Relaxed structures: amorphous Ag18Se50S32

A learned potential made each cell by melting and quenching, and DFT then relaxed it at 0 K.

A cell of the glass, with its volume free (18 Ag, 32 S and 50 Se atoms), relaxed in r2SCAN+rVV10:
100
Lattice="13.5846 0 0 0 13.5846 0 0 0 13.5846" pbc="T T T"
S 9.245 1.342 0.046
Se 0.066 8.772 0.11
Se 11.669 5.012 0.378
Se 4.268 11.914 0.649
S 3.116 5.32 0.655
Se 5.22 8.292 0.655
Se 6.845 6.625 0.905
Se 0.527 3.029 1.549
Se 1.652 9.898 1.468
Ag 12.227 7.284 1.711
Se 7.51 10.638 1.727
Se 2.718 2.335 2.017
Se 7.241 3.177 2.045
Se 10.493 3.75 1.982
Se 0.156 12.648 1.97
S 12.213 0.606 2.314
Se 6.103 1.199 2.367
Ag 2.851 13.257 2.362
Se 10.367 12.926 2.685
S 0.851 6.447 2.78
S 8.877 9.319 2.812
Ag 4.219 5.641 2.867
Ag 8.298 6.784 3.328
Se 0.544 4.52 3.526
Ag 11.011 10.169 3.469
Se 6.511 4.632 3.765
Se 10.962 6.894 3.904
Se 4.968 9.361 4.039
Se 9.485 1.041 4.134
Se 11.254 4.612 4.087
Se 13.407 9.668 4.051
Se 0.743 11.841 4.175
Se 7.28 0.369 4.382
Se 4.32 13.411 4.618
Ag 2.376 1.544 4.682
Se 4.265 7.273 4.985
S 2.115 7.403 5.454
Se 3.739 3.737 5.558
Se 0.091 0.855 5.664
S 7.605 7.175 5.881
Ag 6.261 3.147 5.98
Se 5.454 10.547 6.011
S 8.25 9.018 6.091
S 10.903 11.593 6.11
S 3.724 11.903 6.149
S 8.66 3.709 6.347
Ag 13.476 9.404 6.804
Se 0.337 2.794 7.029
Se 12.533 5.439 6.984
Se 11.403 7.555 7.149
Se 8.974 12.49 7.077
S 1.956 8.144 7.364
Ag 0.957 12.753 7.395
S 9.746 2.411 7.474
S 12.119 11.33 7.647
Ag 8.683 5.824 7.703
Se 3.014 3.972 7.754
Se 6.284 1.379 7.899
S 8.19 9.43 8.204
S 4.217 0.796 8.313
S 5.024 5.065 8.273
Ag 1.171 5.965 8.368
Se 12.951 2.025 9.061
Se 3.502 10.231 9.143
S 9.575 12.804 9.053
Se 7.462 7.693 9.166
S 9.336 2.8 9.459
Ag 12.344 4.543 9.488
Se 11.064 7.886 9.519
Se 1.541 11.525 9.582
S 9.79 4.797 9.695
Ag 10.472 10.533 9.756
Ag 1.408 0.626 9.863
S 3.764 1.664 10.121
S 4.726 5.879 10.072
S 6.483 11.913 10.209
Ag 6.83 2.403 10.321
S 12.994 8.051 10.544
S 1.714 5.476 10.834
Se 5.077 10.327 10.844
Se 13.244 5.995 11.507
Ag 1.562 3.148 11.642
Se 12.248 11.416 11.566
Se 5.623 4.523 11.666
S 6.315 13.419 11.659
Se 8.518 9.827 11.766
Se 4.162 0.149 11.933
S 12.113 1.734 11.861
Ag 9.793 4.593 12.248
Ag 1.024 12.491 12.241
S 10.613 0.42 12.408
S 8.153 2.73 12.592
S 7.995 6.581 12.576
S 0.364 1.294 12.766
Se 9.711 7.973 12.773
Se 3.508 7.082 13.02
Se 4.051 3.441 13.144
S 2.675 10.776 13.198
Se 11.788 10.273 13.531
Se 8.73 11.452 13.457

A cell of the glass, with its volume free (18 Ag, 32 S and 50 Se atoms), relaxed in r2SCAN+rVV10:
100
Lattice="13.6971 0 0 0 13.6971 0 0 0 13.6971" pbc="T T T"
Se 1.514 9.818 0.122
Ag 10.937 5.574 0.34
Se 12.943 9.162 0.442
Ag 10.676 1.189 0.508
S 8.554 6.641 0.603
S 4.634 3.385 0.656
Se 0.123 3.172 0.864
S 8.731 13.287 0.942
Se 12.087 11.195 1.321
S 2.626 8.465 1.426
S 6.126 10.439 1.381
Ag 9.618 10.152 1.52
Se 11.607 3.353 1.625
Se 3.55 4.758 1.921
Se 2.071 1.065 1.996
Ag 5.709 1.572 2.084
Ag 6.911 6.597 2.458
Se 10.764 7.602 2.521
Se 3.887 13.458 2.651
S 8.619 3.878 2.75
Ag 7.608 13.392 3.09
Se 6.115 9.125 3.192
S 11.275 0.239 3.263
Se 3.105 9.519 3.343
S 4.971 5.283 3.478
S 7.562 2.335 3.641
Se 1.847 2.913 3.651
Ag 8.621 8.498 3.911
Se 8.832 11.168 3.855
Se 0.488 11.978 3.942
Se 13.547 6.093 4.164
Se 0.819 9.761 4.193
S 9.594 4.77 4.298
S 12.523 1.204 4.534
Se 11.934 7.993 4.507
Ag 3.932 7.419 4.628
Se 10.815 12.098 4.633
Ag 5.479 3.14 4.842
Se 8.073 6.18 5.182
Se 6.189 13.342 5.156
Ag 3.392 13.652 5.245
S 3.095 2.517 5.306
Se 1.686 6.212 5.56
Ag 12.244 4.524 5.814
S 11.429 2.238 5.884
Se 0.889 12.832 6.298
Ag 9.946 7.601 6.364
S 3.739 11.128 6.437
S 5.207 7.236 6.753
Se 7.786 13.339 6.787
Ag 6.358 5.047 6.997
S 6.503 8.757 7.227
S 1.79 11.079 7.178
Se 8.062 2.002 7.274
S 5.97 2.686 7.371
Se 9.52 9.958 7.615
S 13.411 8.436 7.666
S 11.478 10.969 7.681
Se 11.115 13.198 7.682
Ag 0.449 6.031 7.899
Se 11.432 6.083 7.867
Se 1.098 2.21 7.951
S 5.038 11.535 7.956
S 10.238 4.224 8.356
S 5.557 9.728 8.775
S 0.547 3.935 9.241
S 8.537 4.98 9.198
S 3.627 5.511 9.212
Se 0.699 0.44 9.399
S 2.418 7.127 9.634
Se 12.016 0.313 9.683
Ag 8.701 1.544 9.741
Se 13.16 8.702 9.828
S 5.473 6.037 9.946
Se 9.142 9.154 9.884
Se 7.874 12.641 10.329
Se 0.315 10.775 10.439
Ag 12.161 3.74 10.598
S 2.632 10.463 10.599
S 3.989 2.039 10.655
S 3.372 12.286 10.863
Se 9.584 11.126 11.027
Ag 2.329 3.858 11.14
Se 9.1 5.775 11.179
Se 5.952 2.797 11.314
Se 10.269 2.277 11.648
S 2.333 7.351 11.651
Se 5.416 5.024 11.926
Se 12.572 5.977 11.999
Se 6.265 12.921 12.077
Se 0.263 1.872 12.556
Se 8.839 3.891 12.604
Se 1.15 5.696 12.664
Ag 3.107 1.699 13.067
Se 11.854 12.585 13.124
Se 3.421 12.729 13.077
Se 0.526 13.25 13.083
Se 8.579 8.64 13.336
Se 6.227 9.19 13.319
Se 7.291 0.839 13.466

A cell of the glass, with its volume free (18 Ag, 32 S and 50 Se atoms), relaxed in r2SCAN+rVV10:
100
Lattice="13.6059 0 0 0 13.6059 0 0 0 13.6059" pbc="T T T"
Se 12.542 11.249 0.099
Se 3.455 8.745 0.482
Se 8.863 13.455 0.479
S 5.207 12.972 0.628
Ag 11.679 0.098 0.758
Se 8.062 1.869 1.044
Se 10.635 3.263 1.355
Se 6.739 9.889 1.429
Se 1.775 0.376 1.532
S 2.944 10.656 1.479
Se 12.704 4.404 1.565
Se 2.106 5.55 1.634
Se 10.388 9.354 1.598
S 9.205 4.916 1.839
Se 4.082 0.3 2.241
Se 8.253 8.305 2.173
Se 5.049 3.259 2.263
S 5.775 5.409 2.25
S 8.972 12.572 2.818
Se 2.196 3.552 2.894
Se 1.653 7.261 3.158
S 12.065 13.226 3.18
S 11.705 9.4 3.321
S 2.054 10.467 3.345
Se 13.418 3.748 3.721
S 8.572 4.564 3.755
S 3.835 7.789 3.775
S 8.955 0.573 3.871
S 6.113 11.027 3.928
Ag 1.061 12.889 3.906
S 4.926 6.134 4.015
S 11.162 1.129 4.069
Se 10.942 6.845 4.462
Ag 3.889 3.495 4.906
S 10.265 4.703 4.888
Ag 13.533 6.096 4.932
Ag 3.819 10.989 5.015
Ag 11.282 11.147 5.025
Se 7.57 9.972 5.078
Se 2.414 1.074 5.374
Se 0.069 11.733 6.12
Se 8.922 11.714 6.065
Se 4.213 13.393 6.124
S 5.911 2.955 6.193
S 9.897 7.884 6.168
S 7.016 4.641 6.482
S 0.698 3.993 6.748
Se 11.3 2.39 6.846
Se 5.773 6.438 6.889
S 2.586 4.578 7.001
S 0.666 7.323 7.044
Se 4.217 9.294 7.037
S 2.56 6.743 7.173
Se 11.401 8.882 7.431
Ag 1.841 10.279 7.358
Se 11.175 0.301 7.897
Ag 1.26 1.825 7.957
Se 13.419 13.139 8.071
Ag 12.888 5.601 8.232
S 8.618 11.253 8.248
Se 8.137 1.319 8.291
S 10.988 3.974 8.405
Se 6.462 11.992 8.425
Se 3.475 12.717 8.38
Ag 5.644 1.918 8.482
Ag 8.448 4.134 8.685
Ag 8.449 8.824 8.841
Se 5.572 9.819 8.883
Se 5.7 6.531 9.267
Se 3.388 1.24 9.389
Se 11.634 7.553 9.356
S 7.862 6.607 9.638
Se 0.65 3.677 10.044
Se 1.09 9.921 10
S 8.234 0.484 10.366
Se 2.151 7.884 10.682
Ag 11.787 3.902 10.893
Se 3.713 4.722 10.893
Se 2.499 11.54 11.034
Se 7.31 3.393 11.103
S 9.934 1.028 11.197
Se 10.388 9.76 11.201
Se 0.016 0.555 11.46
Se 8.25 10.879 11.494
Se 11.877 11.618 11.484
Ag 4.596 10.142 11.574
S 1.968 3.588 11.805
Se 9.429 3.233 11.956
Ag 7.157 5.926 12.241
S 12.453 5.928 12.204
S 9.415 7.006 12.235
Ag 2.44 0.952 12.345
Se 4.995 0.614 12.418
Se 6.836 9.352 12.546
S 12.45 1.811 12.77
Se 4.716 5.373 12.919
Se 1.537 7.846 12.925
Ag 1.404 12.065 13.344
Ag 5.849 2.998 13.367
S 10.942 6.492 13.374

A cell of the glass, with its volume free (18 Ag, 32 S and 50 Se atoms), relaxed in r2SCAN+rVV10:
100
Lattice="13.5575 0 0 0 13.5575 0 0 0 13.5575" pbc="T T T"
Se 2.928 2.689 0.049
Se 0.395 7.825 0.095
Se 7.002 9.829 0.232
S 1.905 12.585 0.238
Se 9.415 0.73 0.332
S 3.81 11.502 0.26
Ag 2.834 8.928 0.441
Ag 9.458 10.71 0.86
Se 10.538 8.319 1.195
Se 10.962 3.981 1.342
Ag 7.003 13.346 1.303
S 11.971 11.742 1.437
Se 1.912 0.753 1.475
Se 5.795 3.732 1.951
Se 4.883 11.984 2.09
Se 0.109 10.578 2.368
Se 4.3 7.774 2.481
Se 11.852 0.088 2.591
Se 9.156 4.692 2.608
S 1.135 5.566 2.618
Se 7.784 2.728 2.741
S 0.475 3.406 2.94
S 8.446 12.019 2.919
S 13.217 6.723 3.227
S 12.139 3.587 3.313
Ag 3.817 0.529 3.36
S 7.767 8.756 3.353
Se 9.859 8.038 3.464
Se 2.55 9.032 3.513
Se 4.285 3.209 3.682
Ag 3.423 5.725 3.93
S 7.485 10.646 4.092
Ag 10.547 12.431 4.405
Se 13.063 10.298 4.632
S 7.172 5.502 4.74
Ag 13.343 13.01 4.675
Ag 5.735 7.49 4.753
Se 3.672 10.586 4.862
S 7.333 0.481 5.107
S 5.463 13.4 5.301
Ag 0.359 7.739 5.355
Se 9.798 2.583 5.525
Se 2.045 0.122 5.61
Ag 5.218 4.5 5.92
Se 1.526 5.425 6.015
S 8.776 5.808 5.994
S 11.139 0.994 6.307
Se 9.916 10.898 6.344
S 1.557 2.165 6.395
Se 4.886 9.228 6.42
Se 7.732 2.225 6.569
Ag 3.433 7.025 6.694
S 8.652 7.688 6.766
Ag 1.41 11.46 6.906
S 4.599 2.674 7.524
Se 1.423 8.909 7.472
Se 8.277 12.297 7.46
S 11.672 11.294 7.595
Se 11.68 7.852 7.831
Ag 5.167 13.493 7.819
Se 11.934 5.377 7.922
S 2.631 2.437 8.093
Se 12.051 1.75 8.169
S 5.263 5.849 8.203
Se 0.617 5.094 8.255
Se 3.778 11.39 8.5
S 8.045 7.563 8.723
S 5.987 7.694 8.726
S 13.434 8.417 8.993
Se 0.736 13.032 9.406
S 8.45 11.488 9.539
Se 10.162 1.47 9.622
Se 6.632 1.074 9.703
Ag 5.687 3.689 9.675
Ag 10.938 10.318 9.691
S 6.777 10.493 9.987
S 9.603 5.008 10.219
Se 2.896 8.315 10.205
Se 2.703 12.067 10.427
Ag 1.752 6.019 10.581
Se 12.573 12.607 10.879
Se 10.759 3.231 11.047
Se 7.583 4.948 11.135
Se 0.349 2.538 11.212
S 5.63 0.247 11.438
Se 3.924 4.733 11.637
Ag 11.228 6.493 11.621
S 2.454 1.869 11.672
S 11.287 9.084 11.759
S 4.185 8.306 11.928
Se 7.948 8.476 12.118
S 5.135 6.442 12.231
Se 13.41 9.591 12.197
Ag 6.8 11.815 12.224
Se 12.695 1.012 12.429
Se 9.611 12.486 12.441
Se 0.015 5.771 12.49
Se 8.252 2.44 12.595
Se 6.052 1.735 13.206
Se 8.981 6.883 13.522

A cell of the glass, with its volume free (18 Ag, 32 S and 50 Se atoms), relaxed in r2SCAN+rVV10:
100
Lattice="13.5189 0 0 0 13.5189 0 0 0 13.5189" pbc="T T T"
Ag 4.917 2.352 0.151
Se 9.845 0.961 0.388
Se 7.849 2.26 0.63
S 9.84 10.984 0.551
S 8.605 12.532 0.613
S 5.493 4.649 0.658
Ag 2.196 11.752 0.668
Se 12.414 13.104 0.839
S 6.907 7.87 0.963
Se 1.866 3.788 1.292
Se 0.901 5.881 1.361
S 9.378 5.586 1.946
Se 13.464 10.696 1.854
Ag 11.969 5.506 2.152
S 1.047 8.615 2.304
Se 5.776 0.277 2.382
Se 13.32 1.037 2.39
Se 8.631 7.612 2.391
Ag 10.679 9.662 2.449
S 5.138 11.552 2.619
Se 5.541 4.763 2.879
S 3.208 11.57 3.008
S 10.923 2.528 3.135
S 4.032 1.226 3.203
S 4.825 8.294 3.4
Se 3.871 6.292 3.538
Ag 8.719 3.915 3.596
S 11.393 7.639 3.658
Se 9.983 13.169 3.902
Se 1.525 3.734 4.172
Se 0.316 13.246 4.228
Se 7.653 10.216 4.269
Se 1.247 8.385 4.424
Ag 6.822 7.61 4.718
S 7.594 2.127 4.772
Se 13.097 4.786 4.823
Se 9.834 11.011 4.807
Ag 3.627 9.988 5.063
Se 11.501 2.995 5.187
Se 12.446 8.496 5.314
Se 4.174 1.017 5.439
Se 6.112 11.553 5.477
Se 8.061 5.599 5.668
Se 9.068 0.914 5.752
Ag 1.581 1.67 5.859
Ag 12.468 0.639 6.347
Se 5.25 2.958 6.354
Se 1.863 11.597 6.459
S 3.477 8.175 6.843
Se 5.156 6.887 6.882
S 9.834 8.459 7.015
Se 9.616 6.333 7.274
S 3.579 3.884 7.49
Se 0.601 10.02 7.543
S 11.086 12.44 7.59
Se 6.791 11.178 7.777
Se 8.415 3.111 8.306
S 0.624 5.215 8.336
Se 12.753 6.864 8.344
Se 3.029 12.809 8.325
Se 0.606 1.627 8.351
Se 12.639 3.471 8.377
Se 7.051 13.446 8.392
S 6.522 7.838 8.581
Ag 10.858 1.042 8.892
S 6.849 4.56 8.982
Ag 2.392 8.791 8.988
Se 12.302 11.431 9.112
Se 3.526 2.728 9.328
Ag 10.73 9.211 9.268
Se 5.225 8.78 9.934
Se 2.967 11.404 10.131
Se 9.533 2.713 10.343
S 5.984 13.507 10.32
S 11.771 7.025 10.366
Se 8.587 10.492 10.381
Se 5.502 3.764 10.479
S 9.309 12.573 10.729
S 1.932 7.489 11.036
S 11.24 12.497 11.148
Ag 10.036 5.263 11.18
Se 0.537 4.076 11.361
Ag 6.127 11.234 11.416
S 7.736 6.365 11.524
Se 1.172 12.297 11.546
Ag 7.193 1.762 11.647
Se 3.939 6.999 11.592
Se 2.035 0.939 11.858
Ag 10.093 9.302 12.107
Se 2.665 3.925 12.444
Ag 13.31 6.466 12.441
S 7.723 8.123 12.629
S 12.851 2.8 12.767
Se 4.254 10.34 12.998
Ag 7.994 4.673 13.255
S 13.228 9.826 13.304
S 3.571 0.369 13.356
Se 11.303 4.163 13.45
S 4.265 8.226 13.502
S 11.873 8.309 13.501

A cell of the glass, with its volume free (18 Ag, 32 S and 50 Se atoms), relaxed in r2SCAN+rVV10:
100
Lattice="13.5356 0 0 0 13.5356 0 0 0 13.5356" pbc="T T T"
Ag 6.785 13.295 0.149
Se 8.798 7.719 0.496
Se 3.295 0.397 0.72
Ag 3.279 10.808 0.835
S 11.27 11.461 0.886
Se 9.713 1.973 1.118
Se 0.991 9.762 1.132
S 4.015 2.456 1.174
Se 8.984 5.557 1.236
S 7.529 2.032 1.317
S 2.471 5.315 1.26
Se 12.444 7.243 1.354
Ag 6.241 8.327 1.414
Ag 0.107 12.124 1.748
Se 11.41 5.254 1.825
Se 0.117 1.187 1.948
Se 5.079 12.23 1.87
Se 5.909 5.749 2.042
S 8.417 11.313 1.98
S 6.629 10.551 2.597
Se 1.422 8.237 2.872
Se 1.182 4.41 2.964
S 4.625 2.266 3.078
Se 9.807 8.409 3.335
Se 12.232 1.814 3.585
Ag 7.132 1.912 3.785
Se 3.496 8.984 3.782
Se 8.734 12.739 3.789
Ag 10.296 5.275 4.206
S 2.893 1.966 4.329
Se 5.977 5.213 4.292
S 9.291 2.957 4.438
Se 0.093 11.885 4.372
S 10.745 12.869 4.423
S 8.044 8.312 4.67
Se 11.734 8.704 4.763
S 1.812 5.114 4.858
Ag 3.972 6.738 5.013
Se 7.94 6.217 5.372
Se 2.159 11.849 5.439
S 6.325 11.21 5.514
S 5.388 12.885 5.487
S 3.107 3.343 5.691
S 2.741 9.754 5.735
Se 13.206 1.432 5.866
S 6.574 0.947 6.048
Se 11.466 6.796 6.066
Ag 11.763 11.282 6.148
Se 9.369 2.937 6.605
S 9.618 10.304 6.926
Se 12.38 3.322 6.983
Ag 8.777 0.451 7.268
S 3.495 6.524 7.54
Se 5.833 8.846 7.508
Ag 9.733 7.835 7.709
S 2.888 0.558 7.77
Se 13.533 10.475 7.956
S 8.488 11.498 8.083
Ag 13.003 13.039 8.129
Ag 4.965 1.915 8.185
Se 0.794 4.129 8.262
Se 4.822 4.8 8.29
S 3.667 12.225 8.319
Se 0.094 6.446 8.423
S 3.987 8.218 8.559
S 10.723 0.556 8.78
S 1.313 1.018 8.961
Se 7.415 7.902 8.95
Ag 7.283 5.35 9.105
S 9.814 5.573 9.122
Se 7.171 2.778 9.218
Se 12.081 9.199 9.346
Se 5.412 12.671 9.558
S 10.847 2.312 9.741
S 1.477 6.909 10.109
Ag 3.348 4.125 10.232
Se 9.499 11.782 10.152
Ag 13.235 3.254 10.572
S 10.209 5.968 11.06
Se 12.509 12.48 11.109
S 6.597 2.252 11.345
S 8.952 9.949 11.267
Se 5.207 9.836 11.439
Se 13.005 9.446 11.52
S 7.926 0.743 11.629
Se 4.313 13.488 11.721
Se 2.658 11.736 11.82
Se 1.983 2.871 11.923
Se 6.719 5.883 11.891
Se 0.315 7.184 11.944
Se 4.432 6.153 11.976
Ag 9.904 2.245 12.068
Se 11.375 4.382 12.089
Se 7.186 10.58 12.485
Se 0.813 13.11 12.49
Se 10.927 12.924 12.868
Se 4.245 8.388 13.055
Se 1.088 4.632 13.268
Ag 6.958 3.962 13.501
Ag 11.039 9.103 13.495
